Relaxed crystal structures

Tl9LaTe6 (I4/m), relaxed in r2SCAN+rVV10:
{"group": "I4/m", "cell": {"a": 8.942, "c": 13.24}, "sites": [["Tl", "2a", 0, 0, 0], ["Tl", "16i", 0.1336, 0.3399, 0.1599], ["La", "2b", 0, 0, 0.5], ["Te", "4e", 0, 0, 0.2579], ["Te", "8h", 0.1697, 0.6542, 0]]}

TlAgTe (P63/mmc), relaxed in r2SCAN+rVV10:
{"group": "P6_3/mmc", "cell": {"a": 4.784, "c": 8.832}, "sites": [["Tl", "2a", 0, 0, 0], ["Ag", "2c", "1/3", "2/3", 0.25], ["Te", "2d", "1/3", "2/3", 0.75]]}

LiTlTe (P63/mmc), relaxed in r2SCAN+rVV10:
{"group": "P6_3/mmc", "cell": {"a": 4.747, "c": 8.891}, "sites": [["Tl", "2a", 0, 0, 0], ["Li", "2c", "1/3", "2/3", 0.25], ["Te", "2d", "1/3", "2/3", 0.75]]}

TlCuTe (P63/mmc), relaxed in r2SCAN+rVV10:
{"group": "P6_3/mmc", "cell": {"a": 4.391, "c": 9.75}, "sites": [["Tl", "2a", 0, 0, 0], ["Cu", "2c", "1/3", "2/3", 0.25], ["Te", "2d", "1/3", "2/3", 0.75]]}

TlAgTe (P4/nmm), relaxed in r2SCAN+rVV10:
{"group": "P4/nmm", "origin": 2, "cell": {"a": 4.628, "c": 8.055}, "sites": [["Ag", "2a", 0.75, 0.25, 0], ["Te", "2c", 0.25, 0.25, 0.2174], ["Tl", "2c", 0.25, 0.25, 0.6605]]}

LiTl2AgTe2 (P-4m2), relaxed in r2SCAN+rVV10:
{"group": "P-4m2", "cell": {"a": 4.696, "c": 7.774}, "sites": [["Li", "1a", 0, 0, 0], ["Ag", "1b", 0.5, 0.5, 0], ["Te", "2g", 0, 0.5, 0.2108], ["Tl", "2g", 0, 0.5, 0.6599]]}

LiTlTe (Cmcm), relaxed in r2SCAN+rVV10:
{"group": "Cmcm", "cell": {"a": 4.635, "b": 14.462, "c": 4.821}, "sites": [["Li", "4c", 0, 0.7482, 0.25], ["Tl", "4c", 0, 0.0786, 0.25], ["Te", "4c", 0, 0.3564, 0.25]]}
